Relaxed crystal structures

In3GaAs4 (P-43m), relaxed in HSE06+D3:
{"group": "P-43m", "cell": {"a": 5.919}, "sites": [["In", "3c", 0, 0.5, 0.5], ["Ga", "1a", 0, 0, 0], ["As", "4e", 0.2398, 0.2398, 0.2398]]}

K2NaGaAs2 (Ibam), relaxed in HSE06+D3:
{"group": "Ibam", "cell": {"a": 6.524, "b": 14.479, "c": 6.425}, "sites": [["K", "8j", 0.2325, 0.3263, 0], ["Na", "4b", 0.5, 0, 0.25], ["Ga", "4a", 0, 0, 0.25], ["As", "8j", 0.2044, 0.0979, 0]]}

Cs2NaGaAs2 (Ibam), relaxed in HSE06+D3:
{"group": "Ibam", "cell": {"a": 6.742, "b": 15.778, "c": 6.539}, "sites": [["Cs", "8j", 0.228, 0.3252, 0], ["Na", "4b", 0.5, 0, 0.25], ["Ga", "4a", 0, 0, 0.25], ["As", "8j", 0.2025, 0.0865, 0]]}

Cs2LiGaAs2 (Ibam), relaxed in HSE06+D3:
{"group": "Ibam", "cell": {"a": 6.348, "b": 16.073, "c": 6.33}, "sites": [["Cs", "8j", 0.2298, 0.325, 0], ["Li", "4b", 0.5, 0, 0.25], ["Ga", "4a", 0, 0, 0.25], ["As", "8j", 0.2255, 0.0827, 0]]}

Rb2LiGaAs2 (Ibam), relaxed in HSE06+D3:
{"group": "Ibam", "cell": {"a": 6.26, "b": 15.191, "c": 6.284}, "sites": [["Rb", "8j", 0.2306, 0.3257, 0], ["Li", "4b", 0.5, 0, 0.25], ["Ga", "4a", 0, 0, 0.25], ["As", "8j", 0.2269, 0.0889, 0]]}

Cs2LiGaAs2 (Pmma), relaxed in HSE06+D3:
{"group": "Pmma", "cell": {"a": 11.41, "b": 4.21, "c": 7.438}, "sites": [["Cs", "2a", 0, 0, 0], ["Cs", "2d", 0, 0.5, 0.5], ["Ga", "2e", 0.25, 0, 0.3512], ["As", "2e", 0.25, 0, 0.6646], ["Li", "2f", 0.25, 0.5, 0.8229], ["As", "2f", 0.25, 0.5, 0.1691]]}

Cs4MgGa2As4 (I222), relaxed in HSE06+D3:
{"group": "I222", "cell": {"a": 6.459, "b": 15.861, "c": 6.401}, "sites": [["Cs", "8k", 0.2241, 0.327, 0.2308], ["Mg", "2b", 0.5, 0, 0], ["Ga", "2a", 0, 0, 0], ["Ga", "2c", 0, 0, 0.5], ["As", "8k", 0.2201, 0.0834, 0.2414]]}

CsRbLiGaAs2 (C2/m), relaxed in HSE06+D3:
{"group": "I2/m", "cell": {"a": 6.311, "b": 6.307, "c": 15.662, "beta": 89.97}, "sites": [["Cs", "4i", 0.2287, 0, 0.3215], ["Rb", "4i", 0.2681, 0, 0.8299], ["Li", "4h", 0.5, 0.2521, 0], ["Ga", "4g", 0, 0.2515, 0], ["As", "4i", 0.2259, 0, 0.0842], ["As", "4i", 0.2737, 0, 0.5868]]}

Cs2LiGaAs2 (Cmce), relaxed in HSE06+D3:
{"group": "Cmce", "cell": {"a": 12.409, "b": 16.483, "c": 6.237}, "sites": [["Cs", "8e", 0.25, 0.1767, 0.25], ["Cs", "8f", 0, 0.1772, 0.7167], ["Li", "8d", 0.3811, 0, 0], ["Ga", "8d", 0.1325, 0, 0], ["As", "8e", 0.25, 0.4165, 0.25], ["As", "8f", 0, 0.083, 0.2119]]}

Cs3LiMgGaAs3 (Aem2), relaxed in HSE06+D3:
{"group": "Aem2", "cell": {"a": 8.209, "b": 6.35, "c": 19.117}, "sites": [["Cs", "4c", 0.6342, 0.25, 0.083], ["Cs", "4c", 0.354, 0.25, 0.2545], ["Cs", "4c", 0.6528, 0.25, 0.4126], ["Li", "4a", 0, 0, 0.3297], ["Mg", "4a", 0, 0, 0.1701], ["Ga", "4a", 0, 0, -0.0009], ["As", "4c", 0.1658, 0.25, 0.0764], ["As", "4c", 0.8219, 0.25, 0.2463], ["As", "4c", 0.1602, 0.25, 0.4257]]}

Cs8Li4Ga3AlAs8 (C2), relaxed in HSE06+D3:
{"group": "C2", "cell": {"a": 17.313, "b": 6.336, "c": 12.605, "beta": 111.36}, "sites": [["Cs", "4c", 0.3234, 0.2283, 0.0378], ["Cs", "4c", 0.3234, 0.7709, 0.785], ["Cs", "4c", 0.325, 0.23, 0.5378], ["Cs", "4c", 0.3249, 0.7698, 0.2876], ["Li", "2a", 0, 0.4994, 0], ["Li", "2b", 0, 0.5, 0.5], ["Li", "4c", -0.0001, 0.4998, 0.2488], ["Al", "2a", 0, -0.0001, 0], ["Ga", "2b", 0, -0.0003, 0.5], ["Ga", "4c", 0, -0.0001, 0.2483], ["As", "4c", 0.0827, 0.2256, 0.918], ["As", "4c", 0.0824, 0.7745, 0.6669], ["As", "4c", 0.0824, 0.2252, 0.4156], ["As", "4c", 0.0826, 0.774, 0.1647]]}

Cs8Li4Ga3AlAs8 (C2), relaxed in HSE06+D3:
{"group": "C2", "cell": {"a": 16.505, "b": 12.389, "c": 6.231, "beta": 89.93}, "sites": [["Cs", "4c", 0.1772, 0.2512, 0.2524], ["Cs", "4c", 0.1766, 0.75, 0.249], ["Cs", "4c", 0.178, -0.0003, 0.715], ["Cs", "4c", 0.1769, 0.4997, 0.783], ["Li", "2a", 0, 0.381, 0], ["Li", "2a", 0, 0.6195, 0], ["Li", "2b", 0, 0.1191, 0.5], ["Li", "2b", 0, 0.8815, 0.5], ["Al", "2a", 0, 0.1311, 0], ["Ga", "2a", 0, 0.8691, 0], ["Ga", "2b", 0, 0.3672, 0.5], ["Ga", "2b", 0, 0.633, 0.5], ["As", "4c", 0.4166, 0.2507, 0.2498], ["As", "4c", 0.4175, 0.7489, 0.2479], ["As", "4c", 0.0833, 0.0011, 0.2122], ["As", "4c", 0.0828, 0.5002, 0.2879]]}

Cs8Li4Ga3AlAs8 (C2), relaxed in HSE06+D3:
{"group": "C2", "cell": {"a": 17.629, "b": 6.215, "c": 12.387, "beta": 110.54}, "sites": [["Cs", "4c", 0.3203, 0.2567, 0.0367], ["Cs", "4c", 0.3206, 0.745, 0.7832], ["Cs", "4c", 0.3255, 0.2189, 0.5355], ["Cs", "4c", 0.3255, 0.764, 0.2906], ["Li", "2a", 0, -0.0015, 0], ["Li", "2b", 0, 0.4935, 0.5], ["Li", "4c", 0.0002, 0.4959, 0.2527], ["Al", "2a", 0, 0.498, 0], ["Ga", "2b", 0, -0.0064, 0.5], ["Ga", "4c", 0.0002, -0.004, 0.2365], ["As", "4c", 0.0844, 0.2576, 0.9203], ["As", "4c", 0.0806, 0.7741, 0.6703], ["As", "4c", 0.0813, 0.2137, 0.411], ["As", "4c", 0.0849, 0.7386, 0.1638]]}
